Relaxed structures: Pnma Ru2Si(010) on Im-3m W(110)

2 cells of Ru2Si(010) on 11 of W(110), with [100] along [1-13]; the film is strained by +0.3% and −0.4% in the plane and +0.1% along its normal. The learned potential PET-MAD placed the film on the substrate, for up to three pairs of terminations. DFT then relaxed up to 6 Å on each side of the interface, with the rest of the substrate held and the rest of the film rigid, and the same atoms of each slab alone.

The interface (48 Ru, 24 Si and 66 W atoms), relaxed in r2SCAN+rVV10:
138
Lattice="0.9119 5.1584 0 -14.5901 2.5792 0 0 0 38.4" pbc="T T F"
W -7.294 1.292 7.551
W -4.559 1.292 7.551
W -1.823 1.292 7.551
W -13.677 3.871 7.551
W -10.942 3.871 7.551
W -8.206 3.871 7.551
W -5.47 3.871 7.551
W -2.735 3.871 7.551
W 0.001 3.872 7.551
W -11.854 6.451 7.551
W -9.118 6.451 7.551
W 0.001 0.001 9.702
W -11.853 2.58 9.702
W -9.118 2.58 9.702
W -6.382 2.58 9.702
W -3.646 2.58 9.702
W -0.911 2.58 9.702
W -12.765 5.16 9.702
W -10.029 5.16 9.702
W -7.294 5.16 9.702
W -4.558 5.16 9.702
W -1.822 5.16 9.702
W -7.295 1.29 11.93
W -4.559 1.29 11.93
W -1.824 1.29 11.93
W -13.678 3.869 11.93
W -10.943 3.869 11.93
W -8.207 3.869 11.93
W -5.471 3.869 11.93
W -2.736 3.869 11.93
W 0 3.869 11.93
W -11.854 6.448 11.93
W -9.119 6.448 11.93
W -12.763 5.169 14.15
W -0.006 0.007 14.153
W -11.848 2.589 14.155
W -9.111 2.584 14.165
W -6.38 2.568 14.178
W -3.653 2.569 14.178
W -0.917 2.577 14.157
W -4.562 5.145 14.176
W -1.832 5.149 14.167
W -10.017 5.166 14.158
W -7.288 5.153 14.179
W -4.561 1.242 16.433
W -1.833 1.276 16.396
W -5.477 3.826 16.432
W -2.742 3.83 16.411
W -13.66 3.899 16.369
W -10.939 3.905 16.378
W -8.197 3.869 16.415
W 0.005 3.871 16.376
W -6.394 6.422 16.414
W -11.838 6.487 16.355
W -9.115 6.472 16.394
W -6.46 2.45 18.643
W -0.889 2.511 18.588
W -14.561 2.613 18.559
W -11.875 2.685 18.616
W -9.165 2.662 18.634
W -4.567 5.046 18.638
W -10.013 5.244 18.577
W -12.693 5.271 18.607
W -3.656 2.477 18.713
W -1.798 5.072 18.659
W -7.289 5.171 18.698
Ru -1.311 0.666 20.807
Ru -1.44 3.423 20.813
Ru -5.974 3.523 20.814
Si -10.994 4.039 20.767
Ru -13.554 4.513 20.805
Ru -10.327 6.716 20.849
Ru -8.435 1.957 20.888
Ru -8.599 4.591 20.857
Ru -3.085 5.578 20.914
Si -5.54 5.899 20.912
Si -12.878 6.924 20.875
Si -3.715 2.847 21.164
Ru -12.708 2.772 22.826
Ru -9.993 3.103 22.835
Ru 0.374 3.93 22.81
Ru -11.719 5.256 22.765
Ru -5.394 1.645 22.918
Si -0.171 1.563 22.923
Si -7.46 2.996 22.865
Si -1.966 4.686 22.94
Ru -6.84 5.298 22.891
Si -9.282 5.836 22.899
Ru -2.609 1.929 22.958
Ru -4.396 4.147 22.994
Si -11.045 4.07 24.844
Si -12.831 7.037 24.836
Ru -1.218 0.645 24.908
Ru -8.54 1.965 24.875
Si -3.757 2.826 24.91
Ru -1.307 3.346 24.924
Ru -6.199 3.412 24.906
Ru -8.628 4.62 24.881
Ru -13.437 4.677 24.871
Ru -3.024 5.541 24.918
Si -5.527 5.803 24.89
Ru -10.36 6.766 24.872
Ru -5.413 1.58 26.898
Si -0.204 1.641 26.881
Ru -2.705 1.877 26.874
Ru -12.708 2.869 26.898
Si -7.499 2.931 26.881
Ru -10 3.167 26.874
Ru 0.474 3.977 26.876
Ru -4.375 4.056 26.903
Si -1.951 4.607 26.888
Ru -11.67 5.345 26.903
Ru -6.821 5.267 26.876
Si -9.246 5.896 26.888
Ru -1.257 0.665 28.829
Ru -8.552 1.955 28.829
Ru -1.302 3.331 28.828
Ru -8.597 4.621 28.828
Si -3.681 2.757 28.911
Ru -6.153 3.397 28.908
Si -10.976 4.046 28.911
Ru -13.448 4.686 28.908
Ru -3.066 5.512 28.909
Si -5.604 5.758 28.913
Ru -10.361 6.802 28.909
Si -12.899 7.048 28.913
Ru -5.382 1.551 30.785
Ru -12.677 2.84 30.785
Ru -4.416 4.041 30.781
Ru -11.711 5.33 30.781
Si -0.117 1.564 30.866
Ru -2.541 1.916 30.885
Si -7.412 2.854 30.866
Ru -9.836 3.206 30.885
Ru 0.335 4.057 30.887
Si -2.059 4.577 30.865
Ru -6.96 5.347 30.887
Si -9.355 5.867 30.865

The strained slab of Pnma Ru2Si(010) alone (48 Ru and 24 Si atoms), relaxed in r2SCAN+rVV10:
72
Lattice="0.9119 5.1584 0 -14.5901 2.5792 0 0 0 23.04" pbc="T T F"
Si -3.625 2.81 6.513
Ru -6.038 3.329 6.525
Si -10.92 4.099 6.513
Ru -13.332 4.619 6.525
Ru -3.166 5.482 6.524
Si -5.609 5.821 6.513
Ru -10.461 6.771 6.524
Si -12.905 7.111 6.513
Ru -1.234 0.717 6.632
Ru -8.529 2.006 6.632
Ru -1.279 3.385 6.631
Ru -8.574 4.674 6.631
Si -0.121 1.644 8.508
Ru -2.665 1.893 8.506
Si -7.416 2.933 8.508
Ru -9.96 3.183 8.506
Ru 0.469 3.999 8.505
Si -2.007 4.637 8.507
Ru -6.826 5.289 8.505
Si -9.302 5.926 8.507
Ru -5.365 1.556 8.567
Ru -12.66 2.846 8.567
Ru -4.404 4.046 8.566
Ru -11.699 5.336 8.566
Ru -1.213 0.673 10.508
Ru -8.508 1.962 10.508
Si -3.741 2.812 10.528
Ru -6.168 3.414 10.524
Ru -1.314 3.35 10.509
Si -11.036 4.102 10.528
Ru -8.609 4.64 10.509
Ru -13.463 4.704 10.524
Ru -3.013 5.514 10.526
Si -5.502 5.783 10.528
Ru -10.308 6.803 10.526
Si -12.797 7.073 10.528
Ru -5.399 1.584 12.533
Si -0.191 1.646 12.516
Ru -2.691 1.882 12.51
Ru -12.694 2.874 12.533
Si -7.486 2.935 12.516
Ru -9.986 3.171 12.51
Ru 0.487 3.982 12.511
Ru -4.362 4.06 12.538
Si -1.938 4.611 12.523
Ru -11.657 5.35 12.538
Ru -6.808 5.271 12.511
Si -9.233 5.901 12.523
Ru -1.243 0.67 14.465
Ru -8.538 1.959 14.465
Si -3.668 2.761 14.546
Ru -1.289 3.336 14.463
Ru -6.139 3.401 14.543
Si -10.963 4.051 14.546
Ru -8.584 4.625 14.463
Ru -13.434 4.691 14.543
Ru -3.052 5.517 14.545
Si -5.591 5.763 14.548
Ru -10.348 6.806 14.545
Si -12.886 7.053 14.548
Ru -5.369 1.555 16.421
Ru -12.664 2.845 16.421
Ru -4.402 4.045 16.417
Ru -11.697 5.335 16.417
Si -0.103 1.569 16.502
Ru -2.527 1.921 16.52
Si -7.398 2.858 16.502
Ru -9.822 3.21 16.52
Ru 0.348 4.062 16.523
Si -2.046 4.582 16.5
Ru -6.947 5.352 16.523
Si -9.341 5.872 16.5
